Relaxed crystal structures

TlBaSnSbTe5 (Cmc21), relaxed in r2SCAN+rVV10:
{"group": "Cmc2_1", "cell": {"a": 4.51, "b": 20.498, "c": 13.859}, "sites": [["Tl", "4a", 0, 0.126, 0.995], ["Ba", "4a", 0, 0.1258, 0.3591], ["Sb", "4a", 0, 0.2134, 0.6562], ["Sn", "4a", 0, 0.4362, 0.2589], ["Te", "4a", 0, 0.0373, 0.639], ["Te", "4a", 0, 0.2899, 0.01], ["Te", "4a", 0, 0.3063, 0.3167], ["Te", "4a", 0, 0.3498, 0.6716], ["Te", "4a", 0, 0.4944, 0.9259]]}

RbBaBiSnTe4Se (Cmc21), relaxed in r2SCAN+rVV10:
{"group": "Cmc2_1", "cell": {"a": 4.482, "b": 20.941, "c": 14.124}, "sites": [["Rb", "4a", 0, 0.1161, 0.998], ["Ba", "4a", 0, 0.1353, 0.3364], ["Bi", "4a", 0, 0.2159, 0.6437], ["Sn", "4a", 0, 0.4381, 0.2386], ["Te", "4a", 0, 0.0448, 0.6163], ["Te", "4a", 0, 0.2886, -0.0051], ["Te", "4a", 0, 0.3142, 0.3057], ["Se", "4a", 0, 0.3426, 0.6743], ["Te", "4a", 0, 0.4879, 0.8962]]}

CsBaInThTe5 (Cmc21), relaxed in r2SCAN+rVV10:
{"group": "Cmc2_1", "cell": {"a": 4.611, "b": 20.966, "c": 14.834}, "sites": [["Ba", "4a", 0, 0.1311, 0], ["Cs", "4a", 0, 0.1151, 0.3631], ["Th", "4a", 0, 0.2075, 0.6696], ["In", "4a", 0, 0.4387, 0.2746], ["Te", "4a", 0, 0.0491, 0.6612], ["Te", "4a", 0, 0.3007, 0.0319], ["Te", "4a", 0, 0.3026, 0.3216], ["Te", "4a", 0, 0.3501, 0.6699], ["Te", "4a", 0, 0.5126, 0.9441]]}

RbBaInThTe5 (Cmc21), relaxed in r2SCAN+rVV10:
{"group": "Cmc2_1", "cell": {"a": 4.6, "b": 20.455, "c": 14.594}, "sites": [["Ba", "4a", 0, 0.1205, 0], ["Rb", "4a", 0, 0.1235, 0.3625], ["Th", "4a", 0, 0.2098, 0.6663], ["In", "4a", 0, 0.4458, 0.2615], ["Te", "4a", 0, 0.0481, 0.6457], ["Te", "4a", 0, 0.2953, 0.0256], ["Te", "4a", 0, 0.3075, 0.3193], ["Te", "4a", 0, 0.3563, 0.6733], ["Te", "4a", 0, 0.5014, 0.9317]]}
